Relaxed surfaces of CrIrO5 (C2)

Miller indices refer to the conventional cell with roughly a = 12.0 Å, b = 4.7 Å, c = 5.2 Å, beta = 104.0°. A slab's termination, or an adsorbate's site, needn't be the most stable one. Unless it was free, the lattice is the bulk crystal's, which may come from another functional.

A (201) slab (12 Cr, 12 Ir and 60 O atoms), relaxed in r2SCAN:
84
Lattice="4.6133 0 0 0 17.4172 0 0 0 24.9242" pbc="T T F"
O 3.62 0.866 6.551
O 1.631 4.827 6.734
O 3.988 13.542 6.744
O 4.333 6.243 7.884
O 2.057 14.936 7.885
Cr 0.956 5.096 8.113
Cr 3.307 13.823 8.119
Ir 3.52 0.681 8.234
O 2.645 8.221 8.172
O 0.403 16.94 8.251
O 4.4 10.497 8.497
O 2.112 1.762 8.636
Ir 1.223 9.349 8.552
O 0.41 3.7 8.846
O 2.751 12.415 8.851
O 2 5.795 9.21
O 4.346 14.526 9.208
Ir 3.458 7.02 9.465
Ir 1.21 15.76 9.485
O 2.765 16.906 9.715
O 0.385 8.203 9.803
O 4.32 1.373 9.994
O 2.065 10.102 10.043
Cr 3.661 11.258 10.044
Cr 1.271 2.5 10.063
O 2.603 3.609 10.447
O 0.386 12.297 10.413
O 1.982 14.455 10.643
O 4.252 5.737 10.682
O 2.537 7.816 10.974
O 0.327 16.541 10.951
Cr 3.606 0.207 11.351
O 2.018 1.311 11.442
O 4.4 10.007 11.459
Cr 1.269 8.773 11.576
O 0.433 3.268 11.689
O 2.804 11.975 11.68
Ir 1.259 13.157 11.849
Ir 3.491 4.465 11.851
O 2.01 5.586 12.187
O 4.366 14.3 12.166
O 2.772 16.296 12.442
O 0.465 7.65 12.497
O 4.316 0.942 12.752
O 2.06 9.645 12.773
Ir 1.185 2.064 13.087
Ir 3.565 10.789 13.091
O 2.739 3.261 13.249
O 0.497 11.971 13.26
Cr 3.576 15.173 13.363
O 4.325 5.218 13.496
O 2.093 13.939 13.48
Cr 1.299 6.322 13.587
O 2.632 7.404 13.989
O 0.23 16.129 13.965
O 1.945 0.791 14.256
O 4.289 9.491 14.297
O 0.296 2.92 14.491
O 2.693 11.648 14.527
Cr 3.577 4.029 14.875
O 2.013 5.156 14.944
Cr 1.354 12.688 14.896
O 4.371 13.843 14.897
O 2.692 15.744 15.136
O 0.458 7.039 15.223
Ir 3.517 8.185 15.454
Ir 1.152 16.926 15.474
O 4.307 0.733 15.728
O 2.04 9.42 15.732
O 2.717 2.829 16.092
O 0.445 11.53 16.089
O 4.419 4.767 16.302
O 2.094 13.449 16.442
Ir 3.53 14.598 16.387
Ir 1.213 5.847 16.705
O 2.709 7.005 16.688
Cr 3.262 1.433 16.826
Cr 1.001 10.122 16.82
O 0.339 15.725 16.766
O 2.026 0.287 17.054
O 4.364 9.009 17.054
O 3.938 1.703 18.204
O 1.681 10.402 18.196
O 1.312 5.661 18.388

A (201) slab (12 Cr, 12 Ir and 60 O atoms), relaxed in r2SCAN with the first 34 atoms held:
84
Lattice="4.6133 0 0 0 17.4172 0 0 0 25.3917" pbc="T T F"
O 2.521 7.421 10.695
O 0.215 16.13 10.695
O 1.935 0.808 10.928
O 4.242 9.517 10.928
O 0.215 2.904 11.162
O 2.521 11.613 11.162
Cr 3.5 3.92 11.672
O 2 5.111 11.673
Cr 1.194 12.629 11.672
O 4.307 13.82 11.673
O 0.369 7.07 11.903
O 2.675 15.779 11.903
Ir 3.449 8.257 12.118
Ir 1.142 16.966 12.118
O 4.294 0.697 12.437
O 1.988 9.406 12.437
O 2.704 2.712 12.696
O 0.398 11.42 12.696
O 4.294 4.726 12.954
O 1.988 13.435 12.954
Ir 1.142 5.875 13.273
Ir 3.449 14.583 13.273
O 2.675 7.062 13.488
O 0.369 15.771 13.488
O 2 0.312 13.719
Cr 3.5 1.503 13.72
O 4.307 9.02 13.719
Cr 1.194 10.212 13.72
O 0.215 2.519 14.229
O 2.521 11.228 14.229
O 1.935 4.615 14.463
O 4.242 13.324 14.463
O 0.215 6.711 14.697
O 2.521 15.419 14.697
O 3.654 4.804 6.825
O 1.348 13.513 6.825
O 2.038 1.333 8.105
O 4.345 10.041 8.105
O 0.32 3.359 8.362
O 2.627 12.068 8.362
Ir 3.435 4.576 8.492
Ir 1.128 13.285 8.492
O 2 5.63 8.863
O 4.307 14.339 8.863
O 0.241 7.54 9.134
O 2.547 16.249 9.134
Cr 2.734 0.438 9.339
Cr 0.428 9.146 9.339
O 4.313 0.855 9.419
O 2.007 9.564 9.419
Ir 1.077 2.221 9.648
Ir 3.384 10.93 9.648
O 2.679 3.321 9.924
O 0.372 12.03 9.924
O 4.25 5.136 10.219
O 1.943 13.845 10.219
Cr 1.209 6.286 10.326
Cr 3.516 14.994 10.326
Cr 3.58 7.865 15.101
Cr 1.273 16.574 15.101
O 4.282 0.256 15.19
O 1.976 8.965 15.19
O 2.672 2.111 15.47
O 0.365 10.819 15.47
Ir 1.075 3.204 15.739
Ir 3.381 11.912 15.739
O 4.317 4.563 15.979
Cr 2.742 4.984 16.035
O 2.01 13.272 15.979
Cr 0.435 13.692 16.035
O 2.572 6.58 16.203
O 0.266 15.288 16.203
O 4.275 8.496 16.542
O 1.968 17.204 16.542
Ir 3.506 0.875 16.952
Ir 1.199 9.584 16.952
O 0.34 2.09 17.075
O 2.647 10.798 17.075
O 2.006 4.14 17.274
O 4.312 12.849 17.274
O 1.976 8.335 17.851
O 4.283 17.044 17.851
O 2.579 1.76 18.118
O 0.272 10.468 18.118

A (11-1) slab (16 Cr, 16 Ir and 80 O atoms), relaxed in r2SCAN with the first 44 atoms held:
112
Lattice="6.9475 0 0 2.1092 11.9985 0 0 0 27.8022" pbc="T T F"
O 5.214 2.305 11.916
O 2.794 8.304 11.916
O 0.557 1.123 12.01
O 5.085 7.123 12.01
Cr 6.835 2.75 12.229
Ir 3.451 2.906 12.215
Cr 4.416 8.749 12.229
Ir 7.98 8.905 12.215
O 1.674 3.622 12.579
O 6.347 4.797 12.559
O 6.202 9.621 12.579
O 3.928 10.797 12.559
Ir 1.202 5.514 12.904
Ir 5.73 11.513 12.904
Cr 4.698 5.682 12.967
Cr 2.278 11.681 12.967
O 3.01 1.303 13.145
O 7.538 7.302 13.145
O 5.419 0.038 13.182
O 3 6.038 13.182
O 4.114 3.823 13.828
O 8.643 9.822 13.828
O 6.769 2.704 13.974
O 4.35 8.703 13.974
O 0.736 0.313 14.452
O 5.265 6.313 14.452
O 0.944 5.156 14.804
O 5.472 11.155 14.804
O 2.15 2.843 15.323
O 6.679 8.842 15.323
O 4.441 1.662 15.417
O 2.022 7.661 15.417
Cr 3.771 3.289 15.636
Ir 7.336 3.445 15.622
Cr 8.3 9.288 15.636
Ir 4.917 9.444 15.622
O 5.558 4.161 15.987
O 3.284 5.336 15.966
O 3.139 10.16 15.987
O 7.813 11.335 15.966
Ir 0.558 0.053 16.311
Ir 5.086 6.052 16.311
Cr 4.053 0.221 16.374
Cr 1.634 6.22 16.374
O 6.044 1.887 7.041
O 3.625 7.887 7.041
O 4.517 5.352 7.628
O 2.098 11.351 7.628
O 7.129 4.145 8.148
O 4.71 10.144 8.148
O 1.491 1.925 8.314
O 6.019 7.925 8.314
O 3.666 0.651 8.623
Ir 6.546 2.38 8.64
O 1.247 6.651 8.623
Ir 4.127 8.379 8.64
Cr 3.006 2.128 9.015
O 4.684 3.04 9.009
Cr 7.534 8.127 9.015
O 2.265 9.039 9.009
O 2.603 4.2 9.153
O 7.131 10.199 9.153
Ir 4.348 5.036 9.327
Ir 8.876 11.036 9.327
Cr 7.78 4.977 9.542
Cr 5.361 10.977 9.542
O 6.109 0.836 9.623
O 3.69 6.835 9.623
O 6.011 5.59 9.886
O 3.592 11.589 9.886
O 7.19 3.275 10.417
O 4.771 9.274 10.417
O 2.776 2.043 10.619
O 7.305 8.042 10.619
O 1.368 5.679 11.042
O 5.896 11.678 11.042
O 4.028 4.6 11.36
O 8.556 10.599 11.36
O 6.911 1.851 16.583
O 4.492 7.85 16.583
O 2.353 0.559 16.662
O 6.882 6.559 16.662
O 1.096 4.297 17.263
O 5.624 10.296 17.263
O 3.698 3.216 17.421
O 8.226 9.215 17.421
O 4.66 0.892 17.902
O 2.241 6.891 17.902
O 4.768 5.736 18.234
O 2.349 11.735 18.234
O 6.073 3.491 18.807
O 3.654 9.49 18.807
Cr 0.77 3.892 18.931
Cr 5.298 9.891 18.931
Ir 4.26 3.969 19.076
Ir 1.841 9.968 19.076
O 1.333 2.359 19.312
O 5.861 8.359 19.312
O 2.462 4.68 19.509
O 6.99 10.68 19.509
O 7.246 5.73 19.637
O 4.827 11.73 19.637
Ir 4.462 0.641 19.694
Ir 2.043 6.641 19.694
Cr 0.832 0.517 19.811
Cr 5.36 6.516 19.811
O 3.841 2.389 20.094
O 8.369 8.388 20.094
O 6.178 1.234 20.252
O 3.758 7.233 20.252
O 4.906 4.981 20.6
O 2.487 10.981 20.6

A (001) slab (12 Cr, 12 Ir and 60 O atoms), relaxed in r2SCAN with the first 34 atoms held:
84
Lattice="4.6133 0 0 0 12.0868 0 0 0 29.0435" pbc="T T F"
O 1.988 0.558 11.44
O 4.294 6.601 11.44
O 2.521 3.094 11.696
O 0.215 9.137 11.696
O 2 5.539 12.254
O 4.307 11.583 12.254
Cr 1.194 3.62 12.704
Cr 3.5 9.663 12.704
O 0.398 2.041 12.828
O 2.704 8.084 12.828
Cr 1.194 0.462 12.952
Cr 3.5 6.505 12.952
O 4.307 4.585 13.402
O 2 10.629 13.402
O 2.521 0.987 13.959
O 0.215 7.031 13.959
O 1.988 3.523 14.215
O 4.294 9.567 14.215
O 2.675 6.039 14.734
O 0.369 12.083 14.734
Ir 3.449 4.268 15.146
Ir 1.142 10.312 15.146
O 4.242 2.551 15.374
O 1.935 8.594 15.374
Ir 3.449 0.833 15.603
Ir 1.142 6.877 15.603
O 0.369 5.105 16.015
O 2.675 11.149 16.015
O 1.988 1.578 16.534
O 4.294 7.621 16.534
O 2.521 4.114 16.79
O 0.215 10.157 16.79
O 4.307 0.516 17.347
O 2 6.56 17.347
O 1.821 3.535 6.718
O 4.128 9.578 6.718
O 0.743 1.023 7.245
O 3.049 7.067 7.245
Cr 1.047 2.62 7.753
Cr 3.353 8.663 7.753
Cr 3.59 5.434 8.035
Cr 1.283 11.477 8.035
O 4.219 3.532 8.213
O 1.912 9.576 8.213
O 2.728 0.027 8.729
O 0.421 6.071 8.729
O 1.934 2.481 9.125
O 4.241 8.524 9.125
O 2.681 5.045 9.587
O 0.374 11.089 9.587
Ir 3.434 3.248 10.08
Ir 1.127 9.291 10.08
O 4.277 1.543 10.242
O 1.97 7.587 10.242
Ir 1.146 5.892 10.519
Ir 3.453 11.935 10.519
O 0.377 4.086 10.894
O 2.683 10.13 10.894
Cr 1.207 4.555 17.801
Cr 3.514 10.598 17.801
O 0.469 3.085 17.91
O 2.776 9.129 17.91
Cr 1.203 1.265 18.03
Cr 3.509 7.308 18.03
O 4.321 5.592 18.427
O 2.014 11.635 18.427
O 2.628 2.089 19.067
O 0.321 8.133 19.067
O 2.031 4.592 19.27
O 4.338 10.636 19.27
O 0.49 1.073 20.005
O 2.796 7.116 20.005
Ir 3.526 5.24 20.307
Ir 1.22 11.283 20.307
O 4.384 3.517 20.421
O 2.078 9.561 20.421
Ir 3.46 1.831 20.628
Ir 1.154 7.874 20.628
O 0.534 6.04 20.839
O 2.841 12.083 20.839
O 2.74 5.122 21.871
O 0.434 11.166 21.871
O 2.879 2.277 22.166
O 0.572 8.321 22.166
